Relaxed structures from a DFT study of the reaction C2H3O2* → C2H3O* + O* at a full inhibitor layer of acetic acid (bound by AcOH → C2H3O2* + H*; 3.2 per nm²) on bare C54-TiSi2(001)

They can include metastable forms and reference structures, such as a clean host or a free molecule. Learned potentials proposed many of the starting structures, and made any amorphous part.

A slab (C10H20O10Si64Ti32), relaxed in r2SCAN+rVV10 with the first 48 atoms held:
136
Lattice="12.5473 0 0 -1.763 12.492 0 0 0 27.5" pbc="T T F"
Si 4.962 0.254 6
Ti 2.242 0.781 6
Si 12.07 1.307 6
Si 9.447 1.816 6
Ti 6.727 2.342 6
Si 4.008 2.869 6
Si 1.384 3.377 6
Ti 11.212 3.904 6
Si 8.493 4.43 6
Si 5.869 4.939 6
Ti 3.15 5.465 6
Si 0.43 5.992 6
Si 10.354 6.5 6
Ti 7.634 7.027 6
Si 4.915 7.553 6
Si 2.292 8.062 6
Ti -0.428 8.588 6
Si 9.4 9.115 6
Si 6.776 9.623 6
Ti 4.057 10.15 6
Si 1.338 10.676 6
Si -1.286 11.184 6
Ti 8.542 11.711 6
Si 5.822 12.238 6
Ti 0 0 8.127
Si 9.828 0.527 8.127
Si 7.204 1.035 8.127
Ti 4.485 1.562 8.127
Si 1.765 2.088 8.127
Si 11.689 2.596 8.127
Ti 8.97 3.123 8.127
Si 6.25 3.65 8.127
Si 3.627 4.158 8.127
Ti 0.907 4.684 8.127
Si 10.735 5.211 8.127
Si 8.112 5.719 8.127
Ti 5.392 6.246 8.127
Si 2.673 6.773 8.127
Si 0.049 7.281 8.127
Ti 9.877 7.808 8.127
Si 7.158 8.334 8.127
Si 4.534 8.842 8.127
Ti 1.815 9.369 8.127
Si -0.905 9.896 8.127
Si 9.019 10.404 8.127
Ti 6.299 10.931 8.127
Si 3.58 11.457 8.127
Si 0.956 11.965 8.127
Ti 10.769 1.547 10.244
Si -0.065 3.648 10.25
Si 9.874 4.133 10.232
Si 6.32 7.309 10.247
Ti 3.588 7.828 10.248
Si 5.404 9.918 10.238
Si 9.805 11.471 10.245
Si 7.202 12.005 10.246
Si 3.539 0.51 10.332
Si 0.949 0.986 10.302
Si 8.051 2.096 10.272
Si 5.45 2.619 10.257
Ti 2.695 3.127 10.268
Ti 7.159 4.703 10.254
Si 4.427 5.277 10.314
Si 1.842 5.736 10.313
Ti 11.637 6.206 10.317
Si 8.936 6.744 10.251
Si 0.838 8.361 10.303
Si 10.84 8.838 10.329
Si 2.806 10.398 10.28
Ti 0.033 10.911 10.319
Ti 6.283 0.036 10.356
Ti 8.07 9.34 10.355
Si 3.404 1.856 12.342
Si 10.402 2.88 12.293
Si 7.547 3.392 12.33
Si 1.949 4.413 12.345
Si 10.858 7.475 12.349
Si 7.489 10.871 12.317
Si 11.221 0.288 12.397
Ti 0.431 2.323 12.362
Ti 4.927 3.955 12.38
Ti 9.37 5.391 12.369
Si 6.688 6.03 12.374
Si 4.319 6.806 12.426
Ti 5.931 8.68 12.428
Si 3.301 9.206 12.371
Si 0.913 9.711 12.422
Ti 10.074 10.123 12.449
Si 5.024 11.085 12.45
Si -0.793 12.038 12.376
Ti 8.609 0.859 12.534
Si 5.843 1.507 12.522
Si -0.589 4.796 12.496
Ti 1.222 6.996 12.486
Ti 2.479 11.759 12.549
Si 8.502 7.835 12.555
H 11.745 1.493 13.512
O 2.107 1.622 13.482
H 9.674 2.195 13.506
H 8.326 4.207 13.508
O 3.247 4.627 13.502
H 6.127 4.944 13.525
O -0.443 7.74 13.516
H 10.895 5.313 13.667
O 4.247 11.707 13.903
C 1.916 0.184 13.967
C 3.386 6.058 13.973
C -0.194 9.172 13.964
O 11.153 9.81 13.994
O 2.134 6.578 14.101
O 1.378 12.104 14.09
C 6.408 0.601 14.19
O 7.791 0.666 14.237
O 8.509 8.285 14.344
O 6.325 8.708 14.46
C 7.444 8.599 15.003
H 0.296 0.869 15.225
H 5.069 5.566 15.249
C 1.204 0.272 15.293
C 4.091 6.044 15.305
H 1.336 8.452 15.297
C 0.456 9.094 15.32
H 4.706 0.913 15.464
C 5.789 1.03 15.494
H 4.223 7.075 15.637
H 0.757 10.095 15.628
H -0.828 11.76 15.621
H 6.04 2.076 15.677
H 1.881 0.724 16.023
H 3.463 5.512 16.024
H -0.266 8.689 16.035
H 6.199 0.423 16.305
C 7.62 8.85 16.46
H 8.272 9.717 16.584
H 8.125 8.001 16.922
H 6.661 9.037 16.934
